Relaxed structures from a DFT study of interstitial H in amorphous In-Ga-Zn oxide (In:Ga:Zn = 3:1:1)

They can include metastable forms and reference structures, such as a clean host or a free molecule. Learned potentials proposed many of the starting structures, and made any amorphous part.

A periodic cell (Ga14HIn42O98Zn14, charge +1), relaxed in r2SCAN:
169
Lattice="13.0672 0 0 0 13.0672 0 0 0 13.0672" pbc="T T T"
O 4.18 11.123 0.019
O 3.619 5.362 0.114
Ga 5.429 2.003 0.168
Ga 0.028 8.647 0.369
Ga 12.573 3.788 0.508
O 6.577 9.472 0.469
O 0.238 10.417 0.471
O 6.939 2.865 0.778
O 1.24 3.057 0.88
O 6.64 6.503 0.854
O 11.918 1.998 0.991
In 2.499 7.112 1.05
O 9.306 1.121 1.261
In 7.986 8.127 1.262
In 4.649 9.503 1.306
O 2.442 0.207 1.445
O 5.536 0.672 1.402
O 9.234 4.253 1.448
Zn 4.194 12.405 1.405
In 9.749 11.249 1.514
In 7.256 4.744 1.615
In 2.949 3.981 1.662
In 0.385 12.214 1.677
O 11.926 4.906 1.858
O 0.538 7.871 1.911
In 7.454 0.826 2.074
O 9.547 9.305 2.201
O 11.336 12.384 2.168
Ga 10.912 1.127 2.259
O 2.137 5.674 2.519
O 3.161 8.545 2.549
O 7.951 11.825 2.464
Ga 10.149 5.22 2.711
O 8.722 6.695 2.772
O 4.949 11.075 2.77
O 6.717 8.735 3.026
O 3.793 2.751 3.078
In 0.133 6.145 3.105
Zn 1.214 9.254 3.142
Ga 6.759 10.566 3.111
O 0.414 0.715 3.32
O 0.995 11.08 3.326
In 2.452 1.184 3.351
O 6.525 4.797 3.49
O 10.897 1.906 3.898
O 11.18 6.492 3.873
O 7.087 1.485 3.998
In 9.823 8.161 3.969
In 6.85 6.84 4.157
Zn 5.124 1.982 4.314
O 9.514 4.411 4.342
In 12.875 2.423 4.514
O 0.946 7.753 4.496
O 3.931 0.341 4.603
O 0.175 4.532 4.556
In 3.073 7.801 4.652
Zn 0.282 12.192 4.682
O 4.881 6.915 4.83
In 7.57 3.698 4.939
O 6.559 11.091 4.922
In 4.385 11.392 4.871
O 11.203 9.284 5.053
Zn 7.309 12.941 5.081
O 1.731 2.01 5.278
O 3.232 9.76 5.341
H 3.116 3.38 5.543
In 11.122 5.058 5.527
O 8.144 8.007 5.496
O 11.777 12.775 5.624
O 9.112 12.665 5.771
In 10.278 1.362 5.891
O 5.788 2.869 5.926
Zn 12.681 8.239 5.915
In 10.527 11.045 5.881
O 6.946 5.5 6.038
O 3.21 4.154 6.127
O 11.661 3.086 6.223
Zn 7.222 9.625 6.185
In 1.284 5.153 6.254
In 4.804 5.725 6.514
O 1.144 12.015 6.492
O 8.432 2.524 6.602
O 12.555 6.284 6.59
O 2.676 6.702 6.602
In 2.459 0.662 6.702
O 6.67 0.102 6.981
O 3.745 11.988 6.981
O 8.823 10.326 7.125
In 2.371 10.36 7.143
Ga 6.615 1.944 7.266
O 9.885 5.579 7.265
In 7.908 6.668 7.42
O 0.733 9.055 7.381
O 5.91 10.067 7.531
Zn 8.377 12.206 7.6
Zn 9.239 3.862 7.718
In 12.501 12.725 7.726
O 11.31 11.042 7.81
O 10.977 1.157 7.947
Zn 5.448 11.911 7.888
O 3.623 1.868 7.988
Zn 12.372 2.659 8.008
O 0.776 1.271 8.122
O 5.663 7.229 8.065
Ga 3.195 3.665 8.154
O 1.413 4.154 8.156
Zn 1.821 7.489 8.187
O 11.152 8.332 8.156
O 4.641 4.761 8.349
In 11.617 6.298 8.484
Ga 9.6 9.298 8.468
O 3.187 8.908 8.6
Ga 5.067 8.895 8.633
O 8.473 7.923 8.939
In 12.531 9.774 8.89
O 6.37 2.097 9.083
O 7.372 5.327 9.155
O 11.959 4.117 9.29
O 9.411 3.191 9.447
O 0.49 6.721 9.444
O 8.605 12.799 9.358
Zn 9.827 1.282 9.537
Ga 5.514 5.977 9.555
O 0.32 11.842 9.571
O 5.175 12.533 9.694
Zn 1.195 0.561 9.887
In 4.277 1.464 9.901
O 9.81 10.144 10.091
In 0.811 3.951 10.232
O 2.97 3.415 10.294
In 7.362 3.512 10.362
O 10.703 6.179 10.445
O 5.098 9.626 10.406
In 6.997 0.243 10.633
Ga 10.479 4.26 10.611
O 3.905 6.517 10.568
In 8.489 6.614 10.705
O 10.676 0.141 10.892
O 6.499 7.322 10.869
O 12.488 9.348 10.903
O 2.309 10.299 10.939
Ga 9.463 11.773 10.945
O 2.799 0.323 11.012
In 3.041 8.386 10.994
O 0.535 2.007 11.1
In 3.998 11.479 11.094
O 5.612 4.587 11.209
O 8.204 1.817 11.406
In 12.742 6.761 11.377
In 6.931 9.488 11.499
O 7.652 11.491 11.486
O 5.485 1.334 11.568
O 8.735 4.67 11.59
In 0.51 11.103 11.566
Ga 3.846 4.237 11.68
In 10.527 9.147 11.82
In 11.876 1.199 12.109
O 11.027 3.221 12.057
O 0.191 4.849 12.051
O 8.679 8.229 12.174
In 5.302 6.57 12.391
O 1.357 7.733 12.356
O 10.216 11.045 12.602
O 0.36 12.926 12.703
In 1.965 1.407 12.758
O 11.607 7.729 12.885
O 3.988 8.117 12.944
O 3.76 2.774 12.999
In 9.097 2.841 12.991

A periodic cell (Ga14HIn42O98Zn14, charge +1), relaxed in HSE06:
169
Lattice="13.0672 0 0 0 13.0672 0 0 0 13.0672" pbc="T T T"
O 4.183 11.119 0.012
O 3.618 5.35 0.105
Ga 5.451 2.011 0.15
Ga 0.037 8.642 0.346
Ga 12.571 3.785 0.503
O 6.569 9.458 0.491
O 0.238 10.411 0.46
O 6.925 2.9 0.781
O 1.244 3.056 0.845
O 6.643 6.493 0.844
O 11.928 1.997 0.986
In 2.492 7.102 1.046
O 5.587 0.638 1.326
O 9.297 1.177 1.281
In 7.98 8.113 1.272
In 4.633 9.506 1.295
O 2.447 0.204 1.442
O 9.223 4.289 1.429
Zn 4.209 12.407 1.398
In 9.769 11.212 1.538
In 2.939 3.969 1.645
In 7.251 4.754 1.635
In 0.38 12.21 1.671
O 11.928 4.897 1.861
O 0.531 7.856 1.889
In 7.465 0.792 2.069
O 11.33 12.398 2.135
O 9.548 9.284 2.214
Ga 10.911 1.139 2.25
O 2.111 5.654 2.478
O 3.155 8.535 2.541
O 7.967 11.801 2.454
Ga 10.142 5.224 2.71
O 8.726 6.697 2.783
O 4.959 11.055 2.757
O 6.742 8.722 3.042
O 3.782 2.746 3.056
In 0.132 6.136 3.098
Zn 1.21 9.245 3.113
Ga 6.764 10.55 3.102
O 0.433 0.719 3.323
In 2.462 1.177 3.346
O 0.947 11.066 3.307
O 6.551 4.822 3.51
O 10.934 1.881 3.906
O 11.185 6.485 3.871
O 7.082 1.44 3.975
In 9.814 8.148 3.978
In 6.842 6.853 4.182
Zn 5.138 1.972 4.294
O 9.523 4.405 4.341
O 3.955 0.324 4.539
In 12.893 2.425 4.521
O 0.958 7.747 4.477
O 0.185 4.531 4.573
In 3.074 7.824 4.649
Zn 0.285 12.196 4.677
O 4.869 6.929 4.844
O 6.556 11.079 4.911
In 4.398 11.398 4.854
In 7.575 3.728 4.962
O 11.179 9.275 5.064
Zn 7.327 12.923 5.087
O 1.745 1.996 5.277
O 3.236 9.781 5.321
In 11.133 5.054 5.516
O 8.144 7.995 5.506
H 3.105 3.397 5.565
O 11.776 12.74 5.636
O 9.128 12.642 5.781
In 10.299 1.325 5.876
O 5.824 2.848 5.907
Zn 12.691 8.236 5.897
In 10.532 11.022 5.918
O 3.2 4.168 6.146
O 6.922 5.51 6.059
O 11.654 3.08 6.219
Zn 7.224 9.624 6.202
In 1.28 5.167 6.274
In 4.783 5.777 6.543
O 1.15 12.029 6.493
O 8.46 2.512 6.574
O 12.547 6.28 6.591
O 2.66 6.72 6.597
In 2.442 0.673 6.72
O 3.742 12.013 6.949
O 6.69 0.096 6.988
O 8.829 10.315 7.147
In 2.375 10.379 7.115
Ga 6.651 1.937 7.253
O 9.898 5.551 7.26
In 7.922 6.622 7.441
O 0.726 9.09 7.363
O 5.913 10.082 7.549
Zn 8.383 12.198 7.617
Zn 9.353 3.789 7.694
In 12.507 12.716 7.729
O 11.32 11.046 7.833
O 10.981 1.147 7.94
Zn 5.432 11.927 7.884
O 3.595 1.882 8.006
Zn 12.374 2.651 8.002
O 0.771 1.261 8.124
O 5.649 7.251 8.079
Ga 3.189 3.683 8.166
O 1.409 4.168 8.171
Zn 1.821 7.535 8.184
O 11.143 8.338 8.175
O 4.614 4.797 8.354
In 11.609 6.309 8.482
Ga 9.586 9.281 8.492
Ga 5.058 8.917 8.644
O 3.183 8.964 8.573
O 8.488 7.883 8.937
In 12.531 9.762 8.887
O 6.38 2.113 9.058
O 7.343 5.345 9.18
O 11.965 4.106 9.294
O 9.418 3.179 9.449
O 0.456 6.787 9.43
O 8.596 12.801 9.377
Zn 9.837 1.264 9.545
Ga 5.503 6.002 9.563
O 0.327 11.848 9.575
O 5.168 12.542 9.703
Zn 1.192 0.552 9.897
In 4.278 1.462 9.89
O 9.765 10.134 10.11
In 0.802 3.915 10.24
O 2.957 3.426 10.306
In 7.36 3.522 10.342
O 10.705 6.167 10.434
O 5.095 9.636 10.422
In 6.994 0.259 10.638
Ga 10.478 4.256 10.613
O 3.919 6.579 10.562
In 8.481 6.617 10.722
O 10.647 0.14 10.938
O 6.508 7.343 10.9
O 12.467 9.398 10.897
O 2.81 0.334 11.018
In 3.059 8.41 11.028
O 2.317 10.305 10.96
Ga 9.437 11.765 10.967
O 0.524 1.989 11.107
In 3.999 11.486 11.096
O 5.597 4.602 11.203
O 8.176 1.844 11.415
In 12.749 6.746 11.363
O 5.494 1.387 11.532
In 6.922 9.49 11.531
O 7.62 11.498 11.483
O 8.734 4.674 11.567
In 0.512 11.104 11.562
Ga 3.856 4.202 11.697
In 10.521 9.15 11.819
O 0.176 4.839 12.03
In 11.872 1.196 12.12
O 11.011 3.214 12.062
O 8.683 8.228 12.19
O 1.361 7.726 12.346
In 5.298 6.56 12.39
O 10.171 11.021 12.621
O 0.359 12.92 12.704
In 1.963 1.393 12.761
O 11.623 7.733 12.842
O 3.768 2.756 13.005
In 9.075 2.867 12.989
O 3.987 8.099 12.965

A periodic cell (Ga14HIn42O98Zn14, charge +1), relaxed in r2SCAN:
169
Lattice="13.0672 0 0 0 13.0672 0 0 0 13.0672" pbc="T T T"
O 4.249 11.108 0.005
O 3.586 5.369 0.138
Ga 5.401 2.024 0.203
Ga 12.449 3.86 0.392
Ga 0.029 8.669 0.387
O 6.602 9.475 0.492
O 0.27 10.441 0.467
O 6.934 2.865 0.772
O 1.098 3.012 0.796
O 11.698 2.081 0.908
O 6.641 6.504 0.891
In 2.502 7.158 1.061
O 9.236 1.04 1.222
In 7.995 8.13 1.292
In 4.687 9.503 1.337
O 2.473 0.15 1.393
Zn 4.27 12.394 1.368
O 5.467 0.773 1.537
O 9.232 4.224 1.456
In 9.704 11.293 1.505
In 2.786 3.979 1.619
In 7.254 4.729 1.62
In 0.353 12.229 1.628
O 11.911 4.952 1.821
H 0.534 1.954 1.9
O 0.542 7.979 1.961
In 7.412 0.881 2.163
Ga 10.828 1.129 2.218
O 9.539 9.338 2.23
O 11.347 12.406 2.152
O 2.084 5.709 2.491
O 7.913 11.837 2.463
O 3.16 8.592 2.558
O 0.438 1.324 2.676
Ga 10.15 5.216 2.707
O 8.736 6.688 2.779
O 4.95 11.09 2.807
In 0.113 6.208 3.098
O 6.703 8.733 3.051
Ga 6.764 10.569 3.15
O 3.455 2.822 3.183
Zn 1.263 9.38 3.189
In 2.524 0.975 3.334
O 1.054 11.279 3.358
O 6.514 4.748 3.498
O 10.898 1.839 3.884
O 11.193 6.49 3.884
In 9.83 8.164 3.982
O 7.593 1.514 4.084
In 6.862 6.791 4.179
O 9.539 4.4 4.335
In 12.831 2.442 4.442
O 0.234 4.502 4.504
O 0.967 7.817 4.498
In 3.09 7.797 4.643
O 3.805 0.304 4.815
Zn 4.34 2.919 4.845
O 4.881 6.882 4.822
In 7.602 3.573 4.882
In 4.412 11.386 4.939
Zn 0.429 12.188 4.896
O 6.58 11.109 4.958
O 1.261 1.149 5.111
O 11.234 9.249 5.075
Zn 7.339 12.983 5.115
O 3.211 9.753 5.336
In 11.134 5.054 5.53
O 8.157 7.986 5.493
O 11.808 12.723 5.615
O 9.144 12.612 5.83
In 10.262 1.329 5.866
O 5.85 2.842 5.947
Zn 12.713 8.204 5.947
In 10.552 11.012 5.888
O 6.95 5.464 6.029
O 3.278 4.053 6.067
O 11.665 3.074 6.183
In 1.373 5.1 6.181
Zn 7.245 9.606 6.192
In 4.793 5.726 6.545
O 12.612 6.234 6.573
O 2.696 6.688 6.589
In 2.492 0.505 6.728
O 8.44 2.495 6.655
O 1.138 11.832 6.703
O 6.691 0.077 7.016
O 8.84 10.28 7.14
O 3.777 11.861 7.082
In 2.426 10.229 7.219
Ga 6.642 1.913 7.301
O 9.905 5.571 7.266
In 7.91 6.626 7.419
O 0.762 8.947 7.456
O 5.936 10.016 7.553
Zn 8.404 12.16 7.63
Zn 9.26 3.85 7.706
O 11.294 11.022 7.837
In 12.474 12.716 7.752
O 10.984 1.168 7.93
Zn 5.502 11.87 7.934
O 3.633 1.791 7.964
Zn 12.413 2.657 7.961
Ga 3.227 3.598 7.976
O 0.793 1.239 8.075
O 1.432 4.072 8.074
O 5.666 7.182 8.087
Zn 1.842 7.377 8.221
O 11.186 8.304 8.179
O 4.628 4.716 8.374
In 11.658 6.264 8.467
Ga 9.622 9.261 8.481
O 3.223 8.79 8.668
Ga 5.113 8.85 8.672
O 8.479 7.893 8.933
In 12.549 9.779 8.891
O 6.354 2.095 9.119
O 11.962 4.117 9.24
O 7.363 5.312 9.171
O 9.409 3.19 9.447
O 8.597 12.793 9.38
Zn 9.822 1.279 9.507
O 0.559 6.552 9.476
Ga 5.506 5.926 9.576
O 0.265 11.86 9.622
O 5.201 12.54 9.714
Zn 1.194 0.578 9.85
In 4.291 1.497 9.912
O 9.807 10.128 10.103
In 0.84 4.025 10.169
O 2.958 3.387 10.335
In 7.374 3.518 10.379
O 10.721 6.202 10.43
O 5.115 9.621 10.421
Ga 10.476 4.293 10.566
O 3.901 6.463 10.617
In 6.997 0.243 10.678
In 8.485 6.619 10.709
O 10.661 0.16 10.888
O 6.491 7.318 10.886
O 12.508 9.304 10.902
O 2.325 10.301 10.928
Ga 9.47 11.772 10.949
O 2.795 0.311 10.971
O 0.534 2.037 11.04
In 3.071 8.382 11.008
In 4.014 11.487 11.088
O 5.612 4.567 11.248
O 8.191 1.828 11.419
In 12.745 6.805 11.371
In 6.94 9.489 11.525
O 7.668 11.488 11.516
O 5.435 1.261 11.641
O 8.746 4.686 11.588
In 0.523 11.103 11.561
Ga 3.812 4.29 11.669
In 10.528 9.145 11.832
In 11.892 1.24 12.049
O 11.042 3.289 12.004
O 0.199 4.891 12.021
O 8.684 8.224 12.191
In 5.314 6.555 12.421
O 1.364 7.762 12.376
O 10.241 11.05 12.609
In 1.992 1.404 12.675
O 0.357 12.966 12.685
O 11.614 7.743 12.912
O 3.716 2.787 13.041
In 9.128 2.812 12.999
O 4.014 8.123 12.961

A periodic cell (Ga14HIn42O98Zn14, charge +1), relaxed in HSE06:
169
Lattice="13.0672 0 0 0 13.0672 0 0 0 13.0672" pbc="T T T"
O 4.254 11.119 0.006
O 3.581 5.354 0.123
Ga 5.431 2.019 0.189
Ga 12.449 3.85 0.389
Ga 0.039 8.664 0.357
O 6.594 9.469 0.519
O 0.262 10.436 0.455
O 6.919 2.907 0.77
O 1.115 3.014 0.772
O 11.744 2.066 0.909
O 6.63 6.496 0.878
In 2.493 7.153 1.053
O 9.235 1.115 1.23
In 7.979 8.114 1.306
In 4.668 9.512 1.323
O 2.478 0.161 1.41
O 9.213 4.267 1.433
Zn 4.273 12.398 1.382
O 5.528 0.74 1.483
In 9.727 11.245 1.53
In 2.78 3.976 1.605
In 7.239 4.745 1.642
In 0.347 12.219 1.619
O 11.909 4.94 1.82
H 0.522 1.956 1.904
O 0.532 7.964 1.934
O 11.338 12.416 2.116
In 7.437 0.855 2.167
Ga 10.831 1.141 2.204
O 9.541 9.309 2.24
O 2.058 5.699 2.453
O 3.15 8.589 2.548
O 7.936 11.818 2.46
O 0.454 1.35 2.688
Ga 10.139 5.22 2.7
O 8.726 6.686 2.794
O 4.959 11.069 2.8
In 0.106 6.202 3.082
O 6.732 8.723 3.073
Ga 6.77 10.556 3.144
O 3.465 2.84 3.171
Zn 1.251 9.367 3.157
In 2.52 1.008 3.337
O 1.005 11.264 3.34
O 6.528 4.753 3.523
O 10.925 1.808 3.888
O 11.191 6.487 3.874
In 9.815 8.152 3.994
O 7.594 1.497 4.073
In 6.858 6.795 4.213
O 9.551 4.391 4.326
In 12.832 2.456 4.448
O 0.235 4.508 4.523
O 0.972 7.806 4.476
In 3.087 7.812 4.635
O 3.756 0.248 4.786
Zn 4.365 3.031 4.82
O 4.866 6.889 4.825
In 7.62 3.563 4.878
O 6.572 11.101 4.95
In 4.415 11.371 4.927
Zn 0.435 12.193 4.891
O 1.258 1.172 5.114
O 11.21 9.24 5.085
Zn 7.357 12.971 5.125
O 3.215 9.755 5.332
In 11.139 5.06 5.517
O 8.163 7.976 5.502
O 11.809 12.694 5.627
O 9.159 12.586 5.837
In 10.286 1.285 5.856
O 5.873 2.826 5.917
Zn 12.722 8.203 5.931
In 10.56 10.989 5.927
O 6.926 5.477 6.045
O 3.28 4.097 6.063
O 11.642 3.077 6.184
In 1.366 5.123 6.196
Zn 7.253 9.602 6.212
O 8.465 2.477 6.627
In 4.776 5.79 6.576
O 12.599 6.235 6.574
O 2.676 6.712 6.587
In 2.501 0.502 6.708
O 1.155 11.846 6.694
O 6.709 0.078 7.023
O 3.782 11.864 7.064
In 2.427 10.242 7.201
O 8.852 10.27 7.165
Ga 6.664 1.915 7.281
O 9.92 5.535 7.263
In 7.925 6.565 7.444
O 0.752 8.98 7.444
O 5.951 10.023 7.581
Zn 8.412 12.154 7.644
Zn 9.405 3.756 7.674
In 12.495 12.71 7.75
O 10.993 1.156 7.923
Zn 12.431 2.645 7.948
Ga 3.228 3.608 7.949
O 11.313 11.032 7.856
Zn 5.495 11.88 7.932
O 3.611 1.8 7.959
O 0.799 1.229 8.074
O 1.438 4.081 8.077
O 5.648 7.202 8.103
Zn 1.839 7.42 8.226
O 11.179 8.305 8.207
O 4.597 4.745 8.371
In 11.653 6.268 8.469
Ga 9.606 9.236 8.505
O 3.215 8.841 8.659
Ga 5.104 8.869 8.69
O 8.494 7.844 8.931
In 12.543 9.771 8.894
O 6.35 2.116 9.088
O 11.975 4.103 9.243
O 7.323 5.332 9.2
O 9.42 3.177 9.448
O 8.591 12.793 9.397
Zn 9.837 1.257 9.514
O 0.527 6.603 9.462
Ga 5.481 5.943 9.581
O 0.279 11.864 9.624
O 5.195 12.552 9.721
Zn 1.197 0.57 9.856
In 4.29 1.496 9.891
O 9.772 10.115 10.119
In 0.839 3.978 10.175
In 7.371 3.526 10.347
O 2.947 3.383 10.36
O 10.724 6.182 10.423
O 5.111 9.635 10.442
Ga 10.479 4.283 10.57
O 3.923 6.544 10.602
In 6.992 0.253 10.68
In 8.475 6.622 10.73
O 10.636 0.154 10.931
O 6.506 7.35 10.922
O 12.493 9.352 10.903
O 2.807 0.327 10.98
O 0.52 2.016 11.049
In 3.092 8.416 11.029
O 2.338 10.317 10.963
Ga 9.446 11.761 10.968
In 4.019 11.502 11.097
O 5.591 4.581 11.238
O 8.155 1.854 11.418
In 12.753 6.778 11.362
O 7.639 11.491 11.509
O 5.439 1.304 11.607
O 8.741 4.686 11.56
In 6.932 9.489 11.559
In 0.525 11.106 11.555
Ga 3.83 4.22 11.708
In 10.523 9.144 11.832
O 11.02 3.276 12.02
O 0.183 4.869 11.998
In 11.885 1.231 12.061
O 8.69 8.222 12.213
In 5.302 6.549 12.41
O 1.368 7.754 12.361
O 10.197 11.024 12.627
In 1.989 1.391 12.683
O 0.361 12.958 12.69
O 11.631 7.74 12.868
In 9.084 2.85 12.986
O 4.009 8.111 12.98
O 3.732 2.763 13.063

A periodic cell (Ga14HIn42O98Zn14, charge -1), relaxed in r2SCAN:
169
Lattice="13.0672 0 0 0 13.0672 0 0 0 13.0672" pbc="T T T"
O 4.238 11.164 0.027
O 3.636 5.398 0.118
Ga 5.425 2.009 0.2
Ga 0.024 8.665 0.345
O 6.563 9.396 0.407
O 0.218 10.438 0.427
Ga 12.539 3.811 0.455
O 6.925 2.906 0.779
O 1.208 3.07 0.785
O 6.646 6.52 0.877
O 11.924 2 0.977
In 2.503 7.154 1.039
O 9.297 1.171 1.24
In 8.004 8.137 1.259
In 4.681 9.532 1.309
O 2.473 0.238 1.398
Zn 4.237 12.439 1.421
O 5.544 0.737 1.497
O 9.2 4.331 1.46
In 9.742 11.234 1.523
In 2.868 4.005 1.602
In 0.38 12.238 1.64
In 7.207 4.753 1.663
O 11.908 4.928 1.815
O 0.533 7.896 1.889
O 9.695 9.217 1.977
O 11.325 12.4 2.127
In 7.472 0.902 2.158
Ga 10.895 1.141 2.236
O 7.911 11.85 2.357
O 2.117 5.704 2.485
O 3.189 8.559 2.537
Ga 10.124 5.269 2.742
O 8.711 6.76 2.841
O 4.951 11.088 2.791
O 6.799 8.812 3.041
O 3.663 2.827 3.074
In 0.108 6.155 3.077
Zn 1.187 9.248 3.162
Ga 6.784 10.637 3.167
O 0.422 0.699 3.27
In 2.467 1.14 3.342
O 0.98 11.074 3.27
O 6.476 4.807 3.535
O 10.91 1.938 3.863
O 11.172 6.507 3.859
In 9.869 8.323 3.942
O 7.603 1.558 4.078
In 6.91 6.85 4.199
H 9.29 10.409 4.317
O 9.498 4.431 4.357
In 12.874 2.413 4.478
O 0.188 4.529 4.501
O 0.997 7.72 4.46
In 3.104 7.806 4.63
Zn 0.24 12.164 4.635
O 3.681 0.239 4.747
Zn 4.258 3.001 4.855
In 7.561 3.612 4.912
O 4.944 7.009 4.865
In 4.355 11.384 4.91
O 6.533 11.201 4.952
O 11.361 9.185 5.106
Zn 7.301 13.063 5.156
O 1.699 2.041 5.261
O 3.206 9.749 5.36
In 11.121 5.064 5.533
O 11.725 12.765 5.533
O 8.131 8.033 5.556
In 10.412 11.014 5.713
In 10.231 1.421 5.86
O 5.807 2.821 5.92
Zn 12.757 8.167 5.92
O 9.086 12.759 5.904
O 3.378 4.21 6.087
O 6.958 5.493 6.062
O 11.666 3.086 6.185
In 1.391 5.068 6.153
Zn 7.233 9.693 6.167
O 1.11 11.963 6.44
In 2.448 0.619 6.639
In 4.817 5.814 6.566
O 12.629 6.218 6.586
O 2.678 6.725 6.578
O 8.377 2.592 6.717
O 6.635 0.122 7.049
O 3.688 11.935 7.103
In 2.336 10.331 7.169
O 8.768 10.352 7.19
Ga 6.593 1.958 7.317
O 9.897 5.619 7.269
In 7.931 6.751 7.38
O 0.74 9.002 7.434
O 5.854 10.055 7.489
In 12.457 12.691 7.607
O 11.28 10.995 7.669
Zn 8.393 12.234 7.651
Zn 8.987 4.035 7.828
O 10.99 1.151 7.907
Zn 5.433 11.902 7.906
O 0.759 1.225 8.049
O 3.643 1.836 7.953
Zn 12.373 2.639 7.966
Ga 3.283 3.65 7.972
O 1.493 4.117 8.085
O 5.682 7.226 8.102
Zn 1.813 7.424 8.184
O 11.139 8.294 8.242
O 4.698 4.745 8.388
In 11.654 6.259 8.459
Ga 9.607 9.322 8.467
Ga 5.061 8.895 8.629
O 3.18 8.842 8.654
In 12.479 9.806 8.858
O 8.45 7.968 8.962
O 6.334 2.122 9.143
O 7.469 5.287 9.105
O 11.99 4.092 9.262
O 8.598 12.85 9.402
Zn 9.861 1.297 9.478
O 9.427 3.189 9.47
O 0.543 6.594 9.454
O 0.271 11.827 9.526
Ga 5.545 5.958 9.584
O 5.188 12.544 9.708
Zn 1.157 0.562 9.821
In 4.262 1.496 9.905
O 9.886 10.201 10.071
In 0.868 3.993 10.163
O 2.983 3.401 10.338
In 7.378 3.518 10.404
O 10.728 6.156 10.424
O 5.119 9.621 10.397
Ga 10.517 4.249 10.595
O 3.916 6.492 10.603
In 6.982 0.257 10.674
In 8.538 6.614 10.676
O 6.519 7.26 10.85
O 10.676 0.188 10.882
O 12.513 9.334 10.877
Ga 9.471 11.808 10.943
O 2.767 0.321 10.958
O 0.524 2.021 11.035
In 3.046 8.391 10.969
O 2.337 10.324 10.953
In 4.018 11.51 11.105
O 5.642 4.595 11.218
In 12.747 6.773 11.356
O 8.146 1.841 11.474
In 6.962 9.473 11.454
In 0.514 11.112 11.522
O 7.658 11.477 11.466
O 5.407 1.231 11.64
O 8.756 4.687 11.598
Ga 3.857 4.289 11.668
In 10.543 9.189 11.825
O 0.194 4.86 12.003
In 11.893 1.222 12.094
O 11.037 3.255 12.078
O 8.697 8.242 12.114
O 1.363 7.751 12.338
In 5.315 6.614 12.411
O 10.221 11.09 12.591
In 1.978 1.429 12.693
O 0.378 12.939 12.666
O 11.612 7.735 12.855
O 3.986 8.159 12.93
O 3.771 2.809 13.013
In 9.094 2.892 13.016
